Relaxed point defects in HgCd4S5 (R3m)

Each is one defect in a periodic cell, named by the atoms that it adds and removes. Nearby atoms may have rearranged, and its site needn't be the most stable one. Unless it was free, the lattice is the bulk crystal's, which may come from another functional.

One interstitial S atom (Cd28Hg7S36), relaxed in r2SCAN+rVV10 with the lattice free:
71
Lattice="-10.375 -3.6357 0.0045 8.2748 -7.1988 0.0416 -24.8474 4.6748 16.9315" pbc="T T T"
Hg -2.024 -3.421 0.015
Hg -0.302 -7.35 0.06
Hg -3.938 -7.206 0.186
Hg -6.036 -3.447 0.163
Hg 1.841 -4.179 0.386
S -10.397 -3.638 2.526
S -4.161 0.02 2.483
S -0.06 -7.207 2.6
S -6.243 -3.609 2.633
S -2.138 -3.586 2.568
S -4.146 -7.235 2.709
S -8.39 -7.26 2.784
Cd -6.239 -8.463 3.449
Cd -12.482 -4.808 3.378
Cd -8.357 -4.794 3.42
Cd -10.346 -1.276 3.442
Cd -6.215 -1.157 3.358
Cd -4.16 -4.817 3.465
Cd -0.145 -4.833 3.491
S -12.468 -4.831 5.92
S -14.532 -1.239 5.947
S -6.219 -1.199 5.901
S -10.458 -8.444 6.012
S -8.315 -4.822 5.961
S -4.178 -4.828 5.994
S -10.362 -1.242 5.971
Cd -16.63 -2.435 6.736
Cd -14.531 -6.046 6.774
Cd -10.399 -6.024 6.787
Cd -6.256 -6.038 6.821
Cd -12.452 -2.438 6.771
Cd -8.263 -2.416 6.788
Cd -10.4 1.15 6.824
S -14.528 -6.057 9.308
S -10.4 -6.029 9.322
S -16.661 -2.408 9.264
S -12.45 -2.432 9.302
S -8.255 -2.394 9.319
S -14.526 1.168 9.315
S -20.755 -2.477 9.356
Cd -14.581 -3.619 10.013
Cd -10.338 -3.61 10.082
Cd -20.733 -0.062 10.135
Cd -16.585 -7.264 10.193
Cd -18.664 -3.646 10.224
Cd -16.607 -0.027 10.152
Cd -12.464 -0.043 10.175
S -14.633 -3.576 12.529
S -20.674 -7.236 12.622
S -22.817 -3.654 12.709
S -24.865 -0.071 12.689
S -20.723 -0.015 12.672
S -16.606 -0.039 12.688
S -18.652 -3.635 12.758
Cd -20.741 2.482 13.161
Cd -20.745 -4.866 13.519
Cd -26.941 -1.29 13.51
Cd -14.522 -1.235 13.526
Cd -16.562 -4.863 13.56
Cd -22.776 -1.226 13.559
Cd -18.673 -1.214 13.612
S -31.69 -0.65 15.594
S -28.934 2.355 16.02
S -24.863 -4.957 16.068
S -22.92 -1.651 16.058
S -18.433 -1.391 16.127
S -26.976 -1.213 16.061
S -20.726 1.088 16.149
S -24.688 2.082 16.064
Hg -20.603 -2.364 16.846
Hg -24.663 4.45 16.873
